Relaxed structures from a DFT study of Cp adsorbed on Rh(111)

They can include metastable forms and reference structures, such as a clean host or a free molecule. Learned potentials proposed many of the starting structures, and made any amorphous part.

A slab (C5H5Rh64), relaxed in rev-vdW-DF2 with the first 32 atoms held:
74
Lattice="10.7803 0 0 -5.3901 9.336 0 0 0 22.5" pbc="T T F"
Rh 0 1.556 6
Rh 2.695 1.556 6
Rh 5.39 1.556 6
Rh 8.085 1.556 6
Rh -1.347 3.89 6
Rh 1.347 3.89 6
Rh 4.043 3.89 6
Rh 6.738 3.89 6
Rh -2.695 6.224 6
Rh 0 6.224 6
Rh 2.695 6.224 6
Rh 5.39 6.224 6
Rh -4.043 8.558 6
Rh -1.348 8.558 6
Rh 1.348 8.558 6
Rh 4.043 8.558 6
Rh 1.347 0.778 8.2
Rh 4.043 0.778 8.2
Rh 6.738 0.778 8.2
Rh 9.433 0.778 8.2
Rh 0 3.112 8.2
Rh 2.695 3.112 8.2
Rh 5.39 3.112 8.2
Rh 8.085 3.112 8.2
Rh -1.347 5.446 8.2
Rh 1.347 5.446 8.2
Rh 4.043 5.446 8.2
Rh 6.738 5.446 8.2
Rh -2.695 7.78 8.2
Rh 0 7.78 8.2
Rh 2.695 7.78 8.2
Rh 5.39 7.78 8.2
Rh 5.383 0.002 10.366
Rh 8.097 -0.001 10.374
Rh 10.775 0.004 10.384
Rh -1.337 2.325 10.381
Rh 1.33 2.324 10.381
Rh 4.026 2.331 10.367
Rh 6.745 2.33 10.363
Rh -0.005 4.666 10.36
Rh 2.687 4.671 10.363
Rh 5.385 4.684 10.364
Rh 8.081 4.671 10.364
Rh -4.049 7.023 10.383
Rh -1.357 7.008 10.359
Rh 1.346 7.008 10.361
Rh 4.043 7.019 10.374
Rh -2.719 9.334 10.381
Rh 2.717 1.577 12.514
Rh 5.382 1.564 12.527
Rh 8.043 1.585 12.519
Rh -1.358 3.916 12.527
Rh 1.342 3.915 12.523
Rh 4.037 3.895 12.528
Rh 6.726 3.895 12.527
Rh -2.686 6.218 12.527
Rh -0.005 6.23 12.526
Rh 2.679 6.224 12.527
Rh 5.385 6.195 12.516
Rh -1.337 8.554 12.525
Rh 1.326 8.56 12.528
Rh 4.012 8.555 12.602
Rh -0.014 1.583 12.692
Rh -4.036 8.546 12.689
C 4.492 8.861 14.639
C 10.084 0.988 14.698
C 0.715 1.264 14.727
C 5.84 8.26 14.693
C -3.958 9.309 14.726
H 9.319 1.669 15.072
H 1.157 2.177 15.128
H 6.014 7.247 15.059
H -2.952 9.2 15.133
H 3.66 8.399 15.181

A slab (C5H5Rh64), relaxed in rev-vdW-DF2 with the first 32 atoms held:
74
Lattice="10.7803 0 0 -5.3901 9.336 0 0 0 22.5" pbc="T T F"
Rh 0 1.556 6
Rh 2.695 1.556 6
Rh 5.39 1.556 6
Rh 8.085 1.556 6
Rh -1.347 3.89 6
Rh 1.347 3.89 6
Rh 4.043 3.89 6
Rh 6.738 3.89 6
Rh -2.695 6.224 6
Rh 0 6.224 6
Rh 2.695 6.224 6
Rh 5.39 6.224 6
Rh -4.043 8.558 6
Rh -1.348 8.558 6
Rh 1.348 8.558 6
Rh 4.043 8.558 6
Rh 1.347 0.778 8.2
Rh 4.043 0.778 8.2
Rh 6.738 0.778 8.2
Rh 9.433 0.778 8.2
Rh 0 3.112 8.2
Rh 2.695 3.112 8.2
Rh 5.39 3.112 8.2
Rh 8.085 3.112 8.2
Rh -1.347 5.446 8.2
Rh 1.347 5.446 8.2
Rh 4.043 5.446 8.2
Rh 6.738 5.446 8.2
Rh -2.695 7.78 8.2
Rh 0 7.78 8.2
Rh 2.695 7.78 8.2
Rh 5.39 7.78 8.2
Rh 2.691 0.002 10.364
Rh 8.08 0.003 10.384
Rh 1.331 2.331 10.364
Rh 4.05 2.33 10.363
Rh 6.744 2.324 10.374
Rh 9.419 2.325 10.375
Rh -0.007 4.673 10.363
Rh 2.689 4.684 10.367
Rh 5.385 4.674 10.366
Rh 8.08 4.666 10.361
Rh -1.348 7.007 10.361
Rh 1.348 7.022 10.381
Rh 4.033 7.024 10.381
Rh 6.728 7.008 10.359
Rh 0.014 9.331 10.382
Rh 5.369 9.331 10.382
Rh 0.023 1.575 12.516
Rh 2.686 1.564 12.527
Rh 5.344 1.579 12.519
Rh -1.355 3.905 12.527
Rh 1.341 3.893 12.528
Rh 4.033 3.894 12.527
Rh 6.726 3.908 12.527
Rh -2.703 6.226 12.526
Rh -0.024 6.217 12.524
Rh 2.688 6.195 12.514
Rh 5.399 6.217 12.525
Rh -4.033 8.553 12.526
Rh -1.375 8.554 12.527
Rh 8.072 1.585 12.602
Rh 1.318 8.557 12.695
Rh 4.057 8.558 12.69
C 8.039 1.017 14.64
C 6.88 0.102 14.701
C 9.239 0.159 14.693
C 1.965 8.082 14.729
C 3.442 8.117 14.729
H 5.906 0.418 15.079
H 10.202 0.523 15.055
H 1.401 7.238 15.13
H 4.045 7.305 15.137
H 8.017 1.968 15.182
